Relaxed structures from a DFT study of an O vacancy in amorphous In-Zn oxide (In:Zn = 2:1)

They can include metastable forms and reference structures, such as a clean host or a free molecule. Learned potentials proposed many of the starting structures, and made any amorphous part.

A periodic cell (In48O95Zn24, charge +2), relaxed in r2SCAN:
167
Lattice="13.0295 0 0 0 13.0295 0 0 0 13.0295" pbc="T T T"
O 0.441 11.852 0.099
O 0.273 2.311 0.175
In 9 6.321 0.165
O 10.97 5.338 0.334
O 9.47 2.571 0.351
O 6.862 6.303 0.574
O 0.386 6.673 0.611
In 2.24 2.254 0.748
Zn 1.725 5.238 0.748
In 7.685 1.519 0.923
O 10.087 8.055 0.857
O 3.204 6.579 0.96
O 4.304 1.924 1.057
In 12.36 10.384 1.058
Zn 2.105 11.867 1.099
In 12.549 0.574 1.177
O 5.234 10.183 1.173
In 1.72 8.22 1.427
In 6.45 8.341 1.358
Zn 4.736 13.027 1.421
O 7.947 10.047 1.479
O 6.646 12.68 1.531
In 6.932 4.511 1.623
In 10.698 3.728 1.684
In 11.699 6.785 1.798
O 1.622 0.586 1.944
O 2.339 3.962 2.046
O 8.909 5.011 2.18
O 2.2 10.26 2.242
O 11.589 11.941 2.19
O 12.727 8.759 2.264
O 11.661 2.028 2.449
O 6.69 2.551 2.493
Zn 9.298 8.963 2.55
Zn 4.653 2.916 2.668
O 8.654 0.497 2.826
O 5.313 4.81 2.93
In 3.835 6.354 2.908
In 4.303 10.189 3.028
O 11.789 4.967 3.058
O 7.8 7.761 3.063
O 5.06 8.056 3.079
In 7.75 11.564 3.159
O 4.265 12.396 3.226
O 2.002 7.31 3.4
O 10.52 7.57 3.439
Zn 2.681 0.489 3.608
In 10.364 1.171 3.715
Zn 2.225 3.83 3.967
In 9.028 6.157 3.979
O 9.5 10.493 3.972
Zn 11.316 11.338 4.006
O 3.417 2.284 4.051
Zn 1.594 10.718 4.129
O 6.217 10.422 4.192
In 7.377 1.752 4.271
In 12.082 8.508 4.391
O 9.211 2.701 4.577
In 6.502 8.256 4.696
O 3.556 5.412 4.824
O 3.307 10.114 4.86
O 12.872 10.355 4.877
O 1.596 12.558 4.868
Zn 5.288 11.997 5.029
O 11.348 13.022 5.041
In 12.092 4.761 5.122
In 5.551 4.897 5.124
O 7.148 12.88 5.119
O 7.237 6.106 5.186
In 1.824 6.572 5.355
O 12.764 6.84 5.431
O 6.048 2.9 5.47
O 1.194 4.435 5.496
Zn 0.112 0.456 5.664
Zn 4.33 1.877 5.683
O 10.133 5.504 5.658
Zn 9.278 9.815 5.882
O 4.288 0.038 6.243
O 11.011 9.005 6.21
O 7.855 8.568 6.286
In 9.55 3.331 6.524
O 5.18 7.989 6.594
Zn 2.55 12.268 6.57
O 1.123 1.705 6.726
O 11.596 3.338 6.668
In 3.572 9.365 6.743
Zn 10.682 12.627 6.88
In 11.259 7.072 7.143
O 2.449 7.476 7.139
O 9.453 1.16 7.235
In 12.789 10.201 7.197
O 9.209 11.325 7.197
In 7.715 12.907 7.168
In 2.056 3.514 7.319
O 5.589 5.306 7.271
In 7.656 6.206 7.339
O 1.896 10.494 7.319
O 12.543 12.312 7.368
O 3.975 2.672 7.473
Zn 6.51 9.288 7.466
O 8.031 4.118 7.59
O 5.083 10.646 7.619
In 6.084 3.308 7.826
O 6.396 1.262 7.949
O 12.613 5.637 8.023
In 4.216 6.615 8.138
O 9.5 6.678 8.147
Zn 4.376 0.757 8.175
O 12.682 8.346 8.166
Zn 1.065 6.817 8.53
In 0.692 0.797 8.57
O 2.579 12.887 8.576
In 12.186 3.776 8.703
O 2.72 5.175 8.658
Zn 10.159 1.056 9.041
O 11.929 1.732 9.247
Zn 2.042 10.938 9.226
O 1.176 3.038 9.271
O 7.152 9.543 9.251
O 7.499 12.293 9.257
In 8.995 10.783 9.377
O 6.982 6.477 9.614
In 5.528 11.257 9.582
O 0.189 10.572 9.713
O 4.207 7.834 9.845
O 6.133 3.14 9.947
O 10.492 12.287 9.92
O 10.105 9.145 9.965
O 4.965 0.278 10.066
In 9.249 6.97 10.129
In 6.934 1.204 10.15
In 12.286 8.706 10.241
O 9.046 1.865 10.429
O 0.903 7.269 10.45
In 2.68 4.084 10.502
O 3.454 10.964 10.48
O 0.918 0.373 10.711
In 6.304 8.273 10.692
O 11.608 3.916 10.833
Zn 2.593 8.007 10.931
In 3.079 0.11 11.017
In 6.71 4.79 11.018
O 11.165 7.073 11.068
In 12.436 11.866 11.157
In 12.723 2.116 11.266
O 8.764 5.129 11.399
Zn 9.711 3.407 11.546
O 4.535 4.84 11.544
O 5.953 10.485 11.485
O 3.142 2.254 11.634
In 9.525 0.125 11.663
In 12.559 5.73 11.77
O 8.236 7.913 11.769
O 8.892 11.134 11.92
O 1.333 4.655 11.952
O 7.46 0.42 12.14
O 11.776 9.964 12.13
O 11.471 0.487 12.245
In 9.785 9.285 12.168
Zn 4.854 2.892 12.38
In 4.063 10.147 12.436
O 5.261 8.125 12.498
Zn 4.526 6.398 12.62
O 2.33 9.001 12.567
O 6.659 3.387 12.843
In 7.073 11.341 12.998
O 3.606 12.284 12.952

A periodic cell (In48O95Zn24, charge +2), relaxed in HSE06:
167
Lattice="13.0295 0 0 0 13.0295 0 0 0 13.0295" pbc="T T T"
O 0.302 2.273 0.141
O 0.431 11.843 0.101
In 9.006 6.34 0.15
O 10.95 5.349 0.347
O 9.446 2.602 0.378
O 6.928 6.334 0.635
O 0.375 6.675 0.617
In 2.242 2.236 0.761
Zn 1.715 5.237 0.754
O 10.083 8.066 0.842
In 7.687 1.522 0.919
O 3.206 6.567 0.981
In 12.348 10.381 1.05
O 4.3 1.93 1.06
Zn 2.094 11.856 1.103
In 12.549 0.572 1.161
O 5.212 10.159 1.181
In 1.72 8.211 1.436
In 6.452 8.345 1.376
Zn 4.74 13.025 1.412
O 7.918 10.039 1.481
O 6.652 12.676 1.512
In 6.956 4.52 1.635
In 10.673 3.748 1.71
In 11.694 6.783 1.793
O 1.612 0.58 1.945
O 2.312 3.939 2.036
O 8.911 4.997 2.242
O 2.208 10.247 2.247
O 11.601 11.941 2.176
O 12.729 8.766 2.252
O 11.629 2.02 2.409
O 6.708 2.549 2.489
Zn 9.295 8.961 2.542
Zn 4.669 2.918 2.671
O 8.649 0.483 2.828
O 5.33 4.814 2.929
In 3.86 6.368 2.915
In 4.303 10.192 3.034
O 11.808 4.961 3.061
O 7.808 7.779 3.105
O 5.077 8.059 3.098
In 7.753 11.557 3.14
O 4.258 12.392 3.214
O 2.024 7.304 3.402
O 10.534 7.562 3.417
Zn 2.678 0.485 3.608
In 10.366 1.151 3.686
O 9.501 10.506 3.949
O 3.425 2.279 4.049
Zn 2.234 3.823 3.963
In 9.021 6.185 3.997
Zn 11.324 11.339 3.991
Zn 1.604 10.702 4.136
O 6.22 10.445 4.171
In 7.391 1.758 4.265
In 12.081 8.488 4.384
O 9.231 2.656 4.593
In 6.503 8.279 4.709
O 3.575 5.413 4.811
O 3.319 10.095 4.867
O 12.869 10.329 4.867
O 1.606 12.545 4.876
Zn 5.305 12.027 4.997
O 11.354 13.028 5.021
In 12.097 4.783 5.122
In 5.564 4.904 5.129
O 7.156 12.909 5.136
O 7.235 6.121 5.217
In 1.836 6.557 5.344
O 6.057 2.911 5.45
O 12.783 6.842 5.429
O 1.207 4.438 5.504
O 10.146 5.533 5.649
Zn 0.124 0.441 5.667
Zn 4.351 1.873 5.678
Zn 9.271 9.829 5.865
O 4.301 0.032 6.239
O 10.995 8.985 6.173
O 7.82 8.636 6.278
In 9.563 3.31 6.52
O 5.164 7.977 6.615
Zn 2.573 12.241 6.569
O 1.095 1.722 6.737
O 11.591 3.388 6.681
In 3.566 9.347 6.748
Zn 10.685 12.632 6.86
In 11.227 7.076 7.132
O 2.442 7.452 7.132
In 12.796 10.198 7.158
O 9.208 11.338 7.196
In 7.731 12.926 7.173
O 9.47 1.161 7.252
In 2.071 3.5 7.323
O 5.588 5.292 7.282
O 1.892 10.468 7.319
In 7.641 6.165 7.361
O 12.541 12.293 7.36
O 3.984 2.663 7.461
Zn 6.484 9.284 7.493
O 8.034 4.095 7.558
O 5.037 10.617 7.671
In 6.087 3.297 7.828
O 6.408 1.264 7.955
O 12.566 5.667 8.05
In 4.204 6.598 8.144
O 9.463 6.712 8.14
O 12.633 8.38 8.146
Zn 4.376 0.749 8.169
Zn 1.022 6.859 8.503
In 0.691 0.797 8.564
O 2.565 12.886 8.554
In 12.205 3.788 8.708
O 2.749 5.137 8.658
Zn 10.171 1.058 9.061
O 11.942 1.74 9.24
Zn 2.033 10.957 9.222
O 7.491 12.285 9.249
O 1.176 3.049 9.261
O 7.143 9.544 9.275
In 8.991 10.781 9.35
O 6.982 6.458 9.624
In 5.517 11.252 9.602
O 0.193 10.571 9.746
O 6.171 3.134 9.94
O 4.21 7.807 9.85
O 10.477 12.274 9.922
O 10.098 9.16 9.967
O 4.96 0.274 10.061
In 6.935 1.192 10.149
In 9.256 6.962 10.125
In 12.272 8.72 10.226
O 9.048 1.851 10.443
O 0.895 7.315 10.416
In 2.667 4.083 10.507
O 3.44 10.978 10.496
O 0.923 0.367 10.696
In 6.309 8.255 10.689
O 11.623 3.906 10.839
Zn 2.58 8.028 10.916
In 3.083 0.111 11.028
In 6.712 4.778 11.016
O 11.173 7.069 11.044
In 12.442 11.861 11.166
In 12.712 2.095 11.255
O 8.759 5.132 11.4
O 4.539 4.846 11.537
O 5.941 10.499 11.502
O 3.136 2.259 11.634
Zn 9.703 3.404 11.56
In 9.521 0.104 11.652
O 8.255 7.907 11.743
In 12.547 5.732 11.771
O 1.334 4.705 11.936
O 8.897 11.138 11.966
O 7.471 0.431 12.141
O 11.761 9.97 12.135
O 11.463 0.48 12.232
In 9.781 9.29 12.151
Zn 4.839 2.92 12.399
In 4.067 10.15 12.444
O 5.298 8.106 12.496
Zn 4.492 6.411 12.608
O 2.369 8.977 12.588
O 6.648 3.425 12.857
In 7.075 11.337 12.998
O 3.594 12.283 12.957

A periodic cell (In48O95Zn24, charge +2), relaxed in r2SCAN:
167
Lattice="13.0295 0 0 0 13.0295 0 0 0 13.0295" pbc="T T T"
O 6.443 6.052 0.24
In 9.012 6.285 0.234
O 0.336 11.58 0.196
O 13.026 2.448 0.332
O 9.57 2.707 0.405
O 11.015 5.506 0.387
O 0.385 6.781 0.622
In 2.057 2.297 0.789
Zn 1.735 5.333 0.766
In 6.412 8.187 0.94
In 7.878 1.558 1.014
O 3.209 6.638 0.982
O 10.488 8.551 1.019
In 12.107 10.093 1.016
Zn 2.077 11.763 1.034
O 4.162 2.008 1.101
O 5.553 10.211 1.065
In 12.437 0.295 1.317
In 11.288 3.519 1.325
Zn 4.728 0.144 1.38
In 6.795 4.465 1.541
In 1.788 8.288 1.451
O 6.708 12.767 1.665
O 1.528 0.518 1.809
In 11.744 6.853 1.9
O 8.649 5.266 2.014
O 2.07 3.987 2.068
O 2.394 10.218 2.269
O 11.588 11.637 2.288
O 7.808 8.211 2.438
O 12.874 8.739 2.427
O 11.727 1.861 2.517
O 6.659 2.556 2.481
Zn 9.516 9 2.67
Zn 4.682 2.829 2.764
O 5.237 4.8 2.9
In 3.88 6.436 2.934
In 4.493 10.342 2.946
O 8.764 0.782 3.031
O 11.521 4.902 3.009
O 5.114 8.125 2.967
O 4.133 12.451 3.027
O 2.009 7.249 3.405
Zn 2.555 0.437 3.542
In 7.663 11.982 3.452
O 10.519 7.503 3.596
In 9.372 5.601 3.922
O 9.173 10.545 3.852
In 10.443 1.632 4.048
O 3.339 2.213 4.027
Zn 2.346 3.862 3.961
Zn 1.742 10.745 4.113
Zn 11.005 11.383 4.058
O 6.276 10.53 4.174
In 6.813 8.402 4.252
In 7.389 1.984 4.352
O 9.051 3.258 4.471
In 12.312 8.509 4.459
O 3.595 5.454 4.847
O 7.382 6.246 4.785
O 1.322 12.558 4.756
O 3.617 10.503 4.903
In 12.238 4.538 4.962
In 5.653 5.026 5.057
O 11.168 13.001 5.059
O 7.017 0.078 5.165
In 1.768 6.505 5.34
O 5.892 3.004 5.398
O 12.7 6.672 5.397
O 0.963 9.415 5.36
O 1.264 4.349 5.51
O 11.276 9.985 5.538
Zn 5.17 11.761 5.511
O 11.591 2.668 5.593
Zn 12.917 0.684 5.653
Zn 4.287 1.925 5.686
O 10.37 5.361 5.776
Zn 9.296 9.883 5.814
O 7.806 8.611 6.115
O 4.118 0.155 6.331
In 3.006 9.275 6.419
Zn 2.312 12.607 6.507
In 9.668 3.403 6.556
O 1.25 1.519 6.795
O 4.851 8.389 6.841
O 7.851 4.286 7.008
In 7.747 6.381 6.961
Zn 10.632 12.679 6.964
O 9.354 1.161 7.176
O 5.659 5.614 7.158
In 11.335 6.708 7.192
O 2.273 7.387 7.157
Zn 6.399 9.476 7.234
In 12.903 10.304 7.155
O 9.176 11.301 7.185
In 7.58 12.883 7.24
In 2.038 3.461 7.364
O 1.993 10.807 7.388
O 5.962 11.388 7.362
O 12.511 12.383 7.404
O 4.014 2.787 7.503
In 6.106 3.467 7.786
O 12.166 8.484 7.948
O 6.41 1.385 8.037
O 12.787 5.403 7.961
O 9.428 6.908 8.003
In 4.17 6.747 8.074
Zn 4.392 0.867 8.23
O 10.243 3.706 8.496
Zn 1.199 6.515 8.641
In 0.634 0.755 8.705
O 2.755 5.17 8.683
O 2.619 0.05 8.891
Zn 9.982 1.766 8.915
In 12.167 3.801 9.111
O 7.002 9.574 9.098
In 8.959 10.664 9.2
O 1.167 3.017 9.278
Zn 2.133 10.992 9.294
O 11.882 1.606 9.416
O 7.7 12.389 9.485
O 0.277 10.474 9.631
In 5.706 11.423 9.555
O 6.35 3.354 9.874
O 7.022 6.574 9.878
O 4.094 7.802 9.858
In 9.162 6.84 10.056
In 12.17 8.653 10.071
O 9.735 8.965 10.11
O 5.05 0.386 10.174
In 6.96 1.367 10.227
O 10.501 11.801 10.163
O 0.855 7.33 10.353
O 3.677 10.923 10.361
In 2.641 4.052 10.534
In 6.12 8.343 10.537
O 9.072 1.819 10.584
O 11.183 6.851 10.695
O 0.839 0.269 10.895
Zn 2.506 8.095 10.948
In 3.093 0.171 11.023
O 11.662 3.835 11.177
In 6.658 4.877 11.213
In 12.452 11.667 11.203
O 6.106 10.505 11.437
In 12.509 1.861 11.455
O 8.78 5.167 11.472
Zn 9.679 3.429 11.57
O 4.434 4.729 11.558
In 9.479 12.953 11.559
O 3.001 2.242 11.727
In 12.563 5.81 11.82
O 11.793 9.733 11.949
O 1.359 4.793 11.965
O 7.487 0.455 12.223
In 9.705 9.373 12.191
O 5.075 8.15 12.337
O 11.387 0.294 12.392
O 8.135 8.001 12.418
In 4.14 10.188 12.359
Zn 4.767 2.886 12.465
Zn 4.437 6.336 12.582
O 2.351 9.112 12.57
O 6.648 3.237 12.805
O 8.99 11.201 12.794
O 3.631 12.252 12.918
In 6.959 11.534 13.015

A periodic cell (In48O95Zn24, charge +2), relaxed in HSE06:
167
Lattice="13.0295 0 0 0 13.0295 0 0 0 13.0295" pbc="T T T"
In 9.019 6.217 0.221
O 0.331 11.576 0.192
O 13.027 2.461 0.321
O 6.44 6.058 0.257
O 9.568 2.728 0.417
O 11.021 5.503 0.398
O 0.377 6.785 0.628
In 2.05 2.286 0.79
Zn 1.734 5.336 0.762
In 6.461 8.196 0.906
In 7.887 1.565 1.023
O 3.215 6.632 0.996
O 10.532 8.612 1.046
In 12.128 10.097 1.024
Zn 2.077 11.754 1.03
O 4.153 2.002 1.092
O 5.564 10.199 1.062
In 12.435 0.287 1.314
In 11.297 3.514 1.326
Zn 4.727 0.136 1.368
In 6.785 4.473 1.549
In 1.797 8.277 1.458
O 6.715 12.762 1.66
O 1.516 0.517 1.796
In 11.741 6.87 1.891
O 8.63 5.276 2.024
O 2.061 3.971 2.053
O 2.404 10.2 2.265
O 11.614 11.638 2.288
O 7.794 8.247 2.448
O 12.892 8.738 2.436
O 11.71 1.85 2.496
O 6.666 2.56 2.477
Zn 4.681 2.832 2.748
Zn 9.514 9.005 2.673
O 5.234 4.803 2.902
In 3.893 6.45 2.942
In 4.5 10.334 2.941
O 8.765 0.792 3.029
O 11.521 4.903 3.007
O 5.111 8.131 3.001
O 4.111 12.424 2.995
O 2.017 7.232 3.408
Zn 2.557 0.437 3.528
In 7.655 11.999 3.456
O 10.527 7.493 3.581
O 9.164 10.569 3.85
In 9.379 5.606 3.912
In 10.451 1.645 4.043
O 3.346 2.212 4.024
Zn 2.344 3.856 3.952
Zn 10.992 11.399 4.049
Zn 1.76 10.724 4.115
In 6.808 8.417 4.247
O 6.273 10.547 4.168
In 7.397 1.993 4.343
O 9.053 3.25 4.476
In 12.317 8.502 4.457
O 3.6 5.454 4.838
O 7.38 6.235 4.784
O 1.344 12.544 4.753
O 3.626 10.475 4.908
In 12.225 4.559 4.961
In 5.649 5.023 5.058
O 11.17 13.019 5.054
O 7.041 0.098 5.165
In 1.764 6.487 5.327
O 5.907 3.012 5.386
O 12.697 6.674 5.406
O 0.956 9.407 5.367
O 1.256 4.346 5.511
O 11.277 9.977 5.515
Zn 5.168 11.742 5.525
O 11.571 2.705 5.574
Zn 12.937 0.631 5.654
Zn 4.309 1.92 5.678
O 10.352 5.385 5.773
Zn 9.288 9.898 5.809
O 7.79 8.611 6.099
O 4.123 0.153 6.331
In 2.995 9.267 6.425
In 9.674 3.402 6.548
Zn 2.323 12.591 6.509
O 1.241 1.51 6.809
In 7.769 6.352 6.93
O 4.824 8.404 6.892
O 7.859 4.271 7.019
Zn 10.625 12.669 6.952
O 2.275 7.367 7.129
In 12.899 10.295 7.144
O 9.354 1.149 7.182
O 5.671 5.616 7.156
In 11.319 6.716 7.205
Zn 6.396 9.478 7.24
O 9.168 11.292 7.205
In 7.58 12.887 7.241
In 2.047 3.441 7.36
O 1.985 10.791 7.389
O 5.973 11.399 7.37
O 12.512 12.366 7.398
O 4.023 2.793 7.488
In 6.119 3.463 7.791
O 6.419 1.389 8.04
O 12.748 5.425 7.995
O 9.411 6.887 8.018
O 12.117 8.509 7.953
In 4.158 6.73 8.056
Zn 4.397 0.872 8.226
O 10.27 3.681 8.472
Zn 1.201 6.503 8.63
In 0.632 0.749 8.708
O 2.755 5.157 8.674
O 2.611 0.051 8.904
Zn 9.996 1.76 8.914
In 12.172 3.793 9.11
O 6.972 9.584 9.111
In 8.947 10.677 9.22
O 1.17 3.033 9.262
Zn 2.131 10.999 9.295
O 11.901 1.605 9.425
O 7.689 12.388 9.485
O 0.275 10.477 9.647
In 5.706 11.43 9.564
O 6.365 3.349 9.874
O 7.021 6.586 9.939
O 4.068 7.76 9.851
In 9.147 6.867 10.072
In 12.172 8.661 10.074
O 9.691 8.979 10.13
O 5.049 0.391 10.17
In 6.967 1.36 10.221
O 10.494 11.806 10.176
O 0.844 7.349 10.326
O 3.69 10.907 10.349
In 2.627 4.066 10.537
In 6.053 8.338 10.486
O 9.073 1.801 10.579
O 11.164 6.89 10.738
O 0.832 0.266 10.893
In 3.094 0.182 11.02
Zn 2.485 8.098 10.953
O 11.671 3.832 11.167
In 6.655 4.868 11.215
In 12.447 11.665 11.205
O 6.101 10.532 11.447
In 12.509 1.854 11.459
O 8.777 5.153 11.456
Zn 9.68 3.413 11.564
O 4.426 4.734 11.555
In 9.485 12.95 11.57
O 2.977 2.25 11.725
In 12.545 5.816 11.82
O 1.351 4.839 11.942
O 11.795 9.739 11.944
O 7.507 0.467 12.237
In 9.726 9.365 12.209
O 5.107 8.156 12.322
O 11.388 0.299 12.398
In 4.156 10.191 12.355
Zn 4.751 2.906 12.468
O 8.207 7.967 12.486
Zn 4.461 6.34 12.605
O 2.387 9.099 12.586
O 6.636 3.265 12.815
O 8.979 11.189 12.769
O 3.622 12.247 12.896
In 6.968 11.541 13.014

A periodic cell (In48O95Zn24, charge +2), relaxed in r2SCAN:
167
Lattice="13.0295 0 0 0 13.0295 0 0 0 13.0295" pbc="T T T"
In 7.025 11.499 0.037
In 8.991 6.267 0.142
O 6.719 6.04 0.214
O 0.345 11.605 0.191
O 0.015 2.468 0.358
O 11.005 5.517 0.38
O 9.602 2.644 0.529
Zn 1.793 5.384 0.642
O 0.387 6.81 0.571
In 2.076 2.309 0.799
O 3.269 6.737 0.77
In 6.333 8.087 0.931
O 10.521 8.578 1.02
O 5.538 10.145 1.016
In 12.125 10.125 1.027
Zn 2.112 11.72 0.972
In 7.87 1.524 1.063
O 4.171 1.954 1.1
In 12.465 0.332 1.348
Zn 4.72 0.085 1.354
In 11.322 3.543 1.373
In 1.8 8.305 1.429
In 6.876 4.453 1.555
O 6.721 12.733 1.696
O 1.57 0.507 1.791
In 11.753 6.874 1.88
O 2.212 4.069 1.993
O 8.732 5.261 2.018
O 2.411 10.217 2.275
O 11.623 11.67 2.306
O 7.811 8.224 2.38
O 12.892 8.751 2.423
O 6.672 2.547 2.516
O 11.793 1.906 2.603
Zn 9.514 9.016 2.641
Zn 4.702 2.831 2.728
In 3.867 6.357 2.746
O 5.28 4.797 2.861
O 5.119 8.064 2.922
In 4.51 10.306 2.916
O 11.583 4.937 3.011
O 4.165 12.413 3.032
O 8.789 0.806 3.092
O 2.029 7.192 3.298
Zn 2.596 0.427 3.519
In 7.681 12.003 3.486
O 10.522 7.535 3.594
O 9.186 10.556 3.848
Zn 2.368 3.881 3.915
In 9.369 5.648 3.924
O 3.364 2.224 4.013
In 10.458 1.719 4.11
O 6.29 10.521 4.145
Zn 1.802 10.702 4.128
Zn 11.001 11.433 4.062
In 6.847 8.412 4.189
In 7.395 2.011 4.391
In 12.313 8.546 4.445
O 9.026 3.309 4.538
O 3.589 5.47 4.743
O 1.391 12.52 4.746
O 7.358 6.282 4.801
O 3.68 10.399 4.924
In 12.253 4.569 4.976
In 5.614 5.079 5.045
O 11.195 0.03 5.068
O 7.019 0.099 5.184
In 1.807 6.54 5.283
O 12.732 6.698 5.361
O 0.989 9.388 5.365
O 5.926 3.074 5.454
O 1.282 4.357 5.469
O 11.293 10.033 5.525
Zn 5.181 11.733 5.508
Zn 12.984 0.574 5.639
Zn 4.325 1.948 5.677
O 11.521 2.776 5.722
O 10.372 5.408 5.758
Zn 9.302 9.933 5.813
O 7.774 8.66 6.098
O 4.164 0.166 6.314
In 3.014 9.268 6.498
Zn 2.362 12.627 6.515
In 9.64 3.519 6.633
O 1.27 1.494 6.766
In 7.652 6.509 6.99
Zn 10.65 12.791 6.973
In 11.34 6.77 7.111
O 9.209 11.399 7.143
O 9.37 1.287 7.214
O 7.862 4.415 7.193
O 5.583 5.688 7.164
O 2.274 7.357 7.15
In 12.919 10.328 7.153
In 2.036 3.448 7.322
O 4.783 8.506 7.287
Zn 6.428 9.502 7.28
In 7.583 12.938 7.251
O 1.993 10.847 7.375
O 5.999 11.411 7.361
O 12.516 12.405 7.414
O 4.016 2.779 7.499
In 6.079 3.524 7.817
O 12.738 5.413 7.933
O 9.428 6.961 7.949
O 12.111 8.534 7.886
O 6.425 1.439 8.044
Zn 4.427 0.867 8.229
In 4.112 6.75 8.269
O 2.694 5.103 8.629
In 0.64 0.781 8.699
O 10.148 3.979 8.685
Zn 1.187 6.498 8.654
O 2.636 0.053 8.905
Zn 9.958 1.826 8.964
In 12.186 3.828 9.129
O 7.152 9.627 9.094
In 9.067 10.785 9.173
O 1.162 2.984 9.254
Zn 2.165 10.998 9.29
O 11.862 1.694 9.354
O 7.741 12.45 9.459
O 0.325 10.411 9.636
In 5.777 11.398 9.551
In 9.326 5.84 9.691
O 7.148 6.455 9.844
O 6.327 3.362 9.91
In 11.913 8.624 9.991
O 9.8 9.125 10.106
O 10.593 11.943 10.15
O 5.075 0.364 10.164
O 3.506 7.35 10.172
In 6.958 1.378 10.26
O 0.549 7.299 10.315
O 3.77 10.846 10.27
In 2.637 4.035 10.507
O 9.073 1.809 10.62
O 10.97 6.739 10.671
In 6.896 8.366 10.712
O 0.826 0.283 10.862
In 3.125 0.181 11.022
Zn 2.011 8.267 11.011
O 11.656 3.807 11.201
In 12.499 11.639 11.192
In 6.58 4.88 11.291
O 6.27 10.538 11.426
In 12.531 1.866 11.461
O 8.743 4.949 11.514
O 4.394 4.729 11.588
In 9.52 12.96 11.617
O 2.984 2.239 11.732
Zn 9.707 3.294 11.723
In 12.497 5.842 11.785
O 1.319 4.827 11.88
Zn 4.064 6.629 11.956
O 11.867 9.705 11.953
O 5.292 8.134 12.106
In 9.782 9.388 12.183
In 4.259 10.095 12.217
O 7.518 0.44 12.259
O 11.418 0.334 12.432
O 8.161 8.106 12.439
Zn 4.743 2.908 12.497
O 2.358 9.235 12.583
O 9.072 11.214 12.842
O 6.627 3.205 12.852
O 3.671 12.193 12.859

A periodic cell (In48O95Zn24, charge +2), relaxed in HSE06:
167
Lattice="13.0295 0 0 0 13.0295 0 0 0 13.0295" pbc="T T T"
In 7.027 11.513 0.039
In 8.973 6.244 0.133
O 6.721 6.051 0.219
O 0.336 11.603 0.186
O 0.01 2.481 0.346
O 10.992 5.533 0.377
O 9.596 2.665 0.543
Zn 1.784 5.383 0.649
O 0.377 6.809 0.576
In 2.062 2.302 0.799
O 3.269 6.721 0.786
In 6.346 8.103 0.934
O 10.534 8.621 1.03
O 5.536 10.149 1.017
In 12.138 10.125 1.03
Zn 2.106 11.715 0.972
In 7.881 1.53 1.08
O 4.157 1.959 1.094
Zn 4.713 0.087 1.337
In 12.456 0.326 1.345
In 11.329 3.542 1.367
In 1.806 8.292 1.433
In 6.865 4.466 1.557
O 6.723 12.733 1.696
O 1.55 0.512 1.78
In 11.741 6.887 1.864
O 2.181 4.048 1.988
O 8.707 5.287 2.025
O 2.415 10.199 2.272
O 11.639 11.665 2.304
O 7.797 8.26 2.392
O 12.899 8.746 2.42
O 6.683 2.557 2.515
O 11.771 1.897 2.581
Zn 9.511 9.024 2.645
Zn 4.705 2.829 2.72
In 3.881 6.373 2.755
O 5.275 4.801 2.858
O 5.127 8.069 2.925
In 4.509 10.313 2.91
O 11.584 4.936 2.996
O 4.132 12.397 2.993
O 8.786 0.81 3.09
O 2.044 7.189 3.306
Zn 2.59 0.432 3.506
In 7.667 12.017 3.494
O 10.531 7.528 3.576
Zn 2.371 3.873 3.911
In 9.377 5.655 3.911
O 9.169 10.579 3.851
O 3.373 2.22 4.013
In 10.463 1.724 4.102
O 6.279 10.535 4.142
Zn 1.816 10.688 4.131
Zn 10.987 11.445 4.055
In 6.837 8.427 4.19
In 7.403 2.019 4.386
In 12.32 8.538 4.438
O 9.033 3.294 4.54
O 3.596 5.468 4.735
O 1.407 12.513 4.746
O 7.347 6.277 4.792
O 3.687 10.37 4.929
In 12.248 4.583 4.962
In 5.61 5.07 5.048
O 11.196 0.043 5.064
O 7.049 0.117 5.192
In 1.806 6.52 5.275
O 5.929 3.073 5.436
O 12.734 6.698 5.361
O 0.978 9.391 5.37
O 1.277 4.354 5.47
O 11.29 10.018 5.5
Zn 5.179 11.697 5.543
Zn 12.997 0.54 5.642
Zn 4.338 1.932 5.675
O 11.51 2.805 5.698
O 10.366 5.423 5.742
Zn 9.293 9.946 5.813
O 7.754 8.653 6.091
O 4.168 0.151 6.322
In 3.006 9.258 6.504
Zn 2.366 12.616 6.519
In 9.65 3.523 6.622
O 1.266 1.488 6.783
In 7.671 6.476 6.949
Zn 10.646 12.79 6.965
In 11.339 6.768 7.118
O 2.28 7.344 7.125
In 12.916 10.319 7.139
O 9.373 1.286 7.225
O 7.86 4.393 7.166
O 5.596 5.687 7.166
O 9.209 11.393 7.166
In 2.043 3.436 7.324
O 4.763 8.505 7.309
Zn 6.426 9.476 7.322
In 7.586 12.937 7.258
O 1.988 10.829 7.377
O 6.018 11.399 7.381
O 12.52 12.39 7.41
O 4.022 2.782 7.487
In 6.091 3.512 7.817
O 12.718 5.421 7.95
O 9.419 6.926 7.937
O 12.089 8.545 7.879
O 6.43 1.435 8.044
Zn 4.428 0.869 8.23
In 4.108 6.741 8.264
O 2.695 5.097 8.623
Zn 1.185 6.491 8.649
In 0.634 0.784 8.703
O 10.153 3.982 8.671
O 2.625 0.057 8.926
Zn 9.963 1.845 8.969
In 12.183 3.832 9.134
O 7.155 9.622 9.134
O 1.161 3.002 9.243
In 9.066 10.794 9.192
Zn 2.163 11.009 9.291
O 11.872 1.706 9.355
O 7.731 12.445 9.463
In 5.778 11.394 9.567
In 9.33 5.846 9.697
O 0.323 10.415 9.651
O 6.355 3.352 9.903
O 7.166 6.451 9.89
In 11.922 8.634 9.987
O 9.822 9.147 10.114
O 5.077 0.365 10.165
O 3.524 7.326 10.169
O 10.585 11.947 10.175
In 6.964 1.368 10.254
O 0.55 7.315 10.303
O 3.78 10.831 10.264
In 2.62 4.051 10.509
O 9.071 1.796 10.622
O 10.987 6.731 10.643
In 6.907 8.354 10.733
O 0.805 0.285 10.856
In 3.126 0.201 11.022
Zn 2.03 8.249 11.007
O 11.663 3.802 11.197
In 12.496 11.635 11.193
In 6.588 4.863 11.289
O 6.259 10.558 11.445
In 12.523 1.86 11.463
O 8.748 4.943 11.509
O 4.397 4.724 11.566
In 9.524 12.964 11.632
O 2.961 2.248 11.731
Zn 9.702 3.285 11.727
In 12.491 5.85 11.783
O 1.316 4.862 11.867
Zn 4.09 6.627 11.968
O 11.867 9.709 11.957
O 5.312 8.144 12.117
In 9.793 9.395 12.187
In 4.261 10.1 12.215
O 7.535 0.456 12.28
O 11.412 0.348 12.445
O 8.19 8.098 12.442
Zn 4.725 2.93 12.504
O 2.388 9.204 12.591
O 9.056 11.209 12.821
O 3.653 12.197 12.838
O 6.613 3.233 12.862
